Relaxed structures: Im-3m W(110) on Fd-3m Gd2Sn2O7(110)

12 cells of W(110) on 1 of Gd2Sn2O7(110), with [1-12] along [1-10]; the film is strained by −4.7% and −4.7% in the plane and +3.8% along its normal. The learned potential PET-MAD placed the film on the substrate, for up to three pairs of terminations. DFT then relaxed up to 6 Å on each side of the interface, with the rest of the substrate held and the rest of the film rigid, and the same atoms of each slab alone.

The interface (Gd20O70Sn20W72), relaxed in r2SCAN+rVV10:
182
Lattice="7.375 0 0 0 10.4299 0 0 0 46.08" pbc="T T F"
O 1.717 2.606 6.673
O 5.655 2.608 6.674
Sn 7.374 3.713 6.932
Gd 3.686 3.908 6.98
O 1.496 5.179 7.095
O 5.879 5.178 7.096
O 3.687 5.889 8.329
O 0 7.39 8.633
O 3.686 10.334 8.62
Gd 1.851 1.314 8.701
Gd 5.525 1.315 8.7
O 3.686 2.787 8.747
Sn 1.758 6.423 8.666
Sn 5.617 6.423 8.666
O 7.374 0.163 8.788
O -0.001 2.985 8.776
O 2.146 7.835 10.083
O 5.227 7.836 10.084
O 1.62 5.188 10.257
O 5.757 5.188 10.257
Gd 0 9.181 10.402
Sn 3.687 9.184 10.359
Sn 0.001 3.899 10.544
Gd 3.689 3.805 10.649
O 1.586 2.621 10.818
O 5.789 2.622 10.82
O 2.111 10.4 10.819
O 5.262 10.401 10.819
O 0 0.397 12.339
Sn 1.844 1.304 12.339
Sn 5.531 1.304 12.339
O 3.688 2.21 12.339
O 0 4.818 12.339
O 3.688 5.215 12.339
Gd 1.844 6.519 12.339
Gd 5.531 6.519 12.339
O 0 7.822 12.339
O 3.688 8.22 12.339
O 2.125 0 13.901
O 5.25 0 13.901
O 1.563 2.608 13.901
O 5.812 2.608 13.901
Sn 0 3.911 14.182
Gd 3.688 3.911 14.182
Gd 0 9.126 14.182
Sn 3.688 9.126 14.182
O 1.563 5.215 14.463
O 5.812 5.215 14.463
O 2.125 7.822 14.463
O 5.25 7.822 14.463
O 0 0 16.026
Gd 1.844 1.304 16.026
Gd 5.531 1.304 16.026
O 3.688 2.608 16.026
O 0 3.005 16.026
O 3.688 5.612 16.026
Sn 1.844 6.519 16.026
Sn 5.531 6.519 16.026
O 0 7.425 16.026
O 3.688 10.033 16.026
O 1.563 5.215 17.589
O 5.812 5.215 17.589
O 2.125 7.822 17.589
O 5.25 7.822 17.589
Sn 0 3.911 17.87
Gd 3.688 3.911 17.87
Gd 0 9.126 17.87
Sn 3.688 9.126 17.87
O 2.125 0 18.151
O 5.25 0 18.151
O 1.563 2.608 18.151
O 5.812 2.608 18.151
O 0.003 0.399 19.673
Sn 1.829 1.287 19.699
Sn 5.554 1.285 19.682
O 3.691 2.197 19.708
O 0.009 4.786 19.743
O 3.689 5.233 19.674
Gd 1.851 6.544 19.694
Gd 5.525 6.55 19.699
O 0.002 7.818 19.715
O 3.695 8.236 19.757
O 5.841 2.582 21.246
O 2.127 10.396 21.205
O 5.267 10.417 21.226
O 1.562 2.586 21.288
Gd 3.697 3.789 21.409
Sn 0.003 3.894 21.608
Gd 0.03 9.148 21.638
Sn 3.688 9.164 21.659
O 1.633 5.187 21.817
O 5.74 5.193 21.797
O 2.105 7.856 21.899
O 5.267 7.862 21.901
Gd 5.516 1.23 23.223
O 0.029 0.141 23.262
Gd 1.907 1.271 23.346
Sn 5.59 6.487 23.345
O 3.796 2.79 23.352
Sn 1.754 6.492 23.353
O 7.364 7.401 23.432
O 3.703 10.262 23.388
O 7.323 3 23.492
O 3.666 6.15 23.767
O 5.773 5.08 24.744
O 1.545 5.06 24.751
Gd 3.64 4.181 25.101
Sn 7.348 3.932 25.343
O 2.088 2.228 25.436
O 4.865 2.641 26.542
W 1.757 2.034 27.24
W 6.709 2.918 27.782
W 6.76 0.301 27.971
W 4.267 1.179 27.959
W 6.648 5.558 28.032
W 4.194 6.394 28.023
W 1.773 7.272 27.974
W 6.719 8.147 27.987
W 4.256 9.014 27.965
W 1.81 9.909 27.986
W 4.153 3.814 28.09
W 1.725 4.627 28.059
W 2.987 0.32 30.246
W 0.53 1.198 30.209
W 5.447 2.043 30.246
W 0.534 9.011 30.246
W 5.448 9.869 30.248
W 2.962 2.898 30.252
W 0.522 3.772 30.261
W 5.44 4.642 30.277
W 2.968 5.533 30.287
W 0.511 6.404 30.278
W 5.437 7.267 30.27
W 2.984 8.134 30.258
W 6.675 0.313 32.576
W 4.213 1.175 32.575
W 1.752 2.048 32.589
W 6.667 2.913 32.578
W 4.205 3.782 32.581
W 1.748 4.654 32.59
W 6.665 5.524 32.585
W 4.208 6.393 32.589
W 1.749 7.267 32.588
W 6.671 8.14 32.582
W 4.214 9.004 32.582
W 1.753 9.876 32.575
W 2.981 0.31 34.891
W 0.522 1.179 34.891
W 5.439 2.048 34.891
W 2.981 2.917 34.891
W 0.522 3.787 34.891
W 5.439 4.656 34.891
W 2.981 5.525 34.891
W 0.522 6.394 34.891
W 5.439 7.263 34.891
W 2.981 8.133 34.891
W 0.522 9.002 34.891
W 5.439 9.871 34.891
W 6.672 0.312 37.198
W 4.214 1.181 37.198
W 1.755 2.05 37.198
W 6.672 2.919 37.198
W 4.214 3.788 37.198
W 1.755 4.658 37.198
W 6.672 5.527 37.198
W 4.214 6.396 37.198
W 1.755 7.265 37.198
W 6.672 8.134 37.198
W 4.214 9.003 37.198
W 1.755 9.873 37.198
W 2.986 0.311 39.446
W 0.527 1.18 39.446
W 5.444 2.049 39.446
W 2.986 2.918 39.446
W 0.527 3.788 39.446
W 5.444 4.657 39.446
W 2.986 5.526 39.446
W 0.527 6.395 39.446
W 5.444 7.264 39.446
W 2.986 8.133 39.446
W 0.527 9.003 39.446
W 5.444 9.872 39.446

The strained slab of Im-3m W(110) alone (W72), relaxed in r2SCAN+rVV10:
72
Lattice="7.375 0 0 0 10.4299 0 0 0 25.6" pbc="T T F"
W 4.227 8.975 7.05
W 6.686 0.284 7.05
W 4.227 1.153 7.05
W 1.769 2.022 7.05
W 6.686 2.891 7.05
W 4.227 3.76 7.05
W 1.769 4.63 7.05
W 6.686 5.499 7.05
W 4.227 6.368 7.05
W 1.769 7.237 7.05
W 6.686 8.106 7.05
W 1.769 9.845 7.05
W 2.998 0.283 9.323
W 0.539 1.153 9.323
W 5.456 2.022 9.323
W 2.998 2.891 9.323
W 0.539 3.76 9.323
W 5.456 4.629 9.323
W 2.998 5.498 9.323
W 0.539 6.368 9.323
W 5.456 7.237 9.323
W 2.998 8.106 9.323
W 0.539 8.975 9.323
W 5.456 9.844 9.323
W 6.685 0.284 11.649
W 4.226 1.153 11.649
W 1.768 2.022 11.649
W 6.685 2.891 11.649
W 4.226 3.76 11.649
W 1.768 4.629 11.649
W 6.685 5.498 11.649
W 4.226 6.368 11.649
W 1.768 7.237 11.649
W 6.685 8.106 11.649
W 4.226 8.975 11.649
W 1.768 9.844 11.649
W 2.997 0.284 13.956
W 0.539 1.153 13.956
W 5.456 2.022 13.956
W 2.997 2.891 13.956
W 0.539 3.76 13.956
W 5.456 4.629 13.956
W 2.997 5.499 13.956
W 0.539 6.368 13.956
W 5.456 7.237 13.956
W 2.997 8.106 13.956
W 0.539 8.975 13.956
W 5.456 9.844 13.956
W 6.689 0.285 16.263
W 4.23 1.155 16.263
W 1.772 2.024 16.263
W 6.689 2.893 16.263
W 4.23 3.762 16.263
W 1.772 4.631 16.263
W 6.689 5.5 16.263
W 4.23 6.37 16.263
W 1.772 7.239 16.263
W 6.689 8.108 16.263
W 4.23 8.977 16.263
W 1.772 9.846 16.263
W 3.002 0.285 18.512
W 0.544 1.154 18.512
W 5.461 2.023 18.512
W 3.002 2.892 18.512
W 0.544 3.761 18.512
W 5.461 4.63 18.512
W 3.002 5.5 18.512
W 0.544 6.369 18.512
W 5.461 7.238 18.512
W 3.002 8.107 18.512
W 0.544 8.976 18.512
W 5.461 9.845 18.512
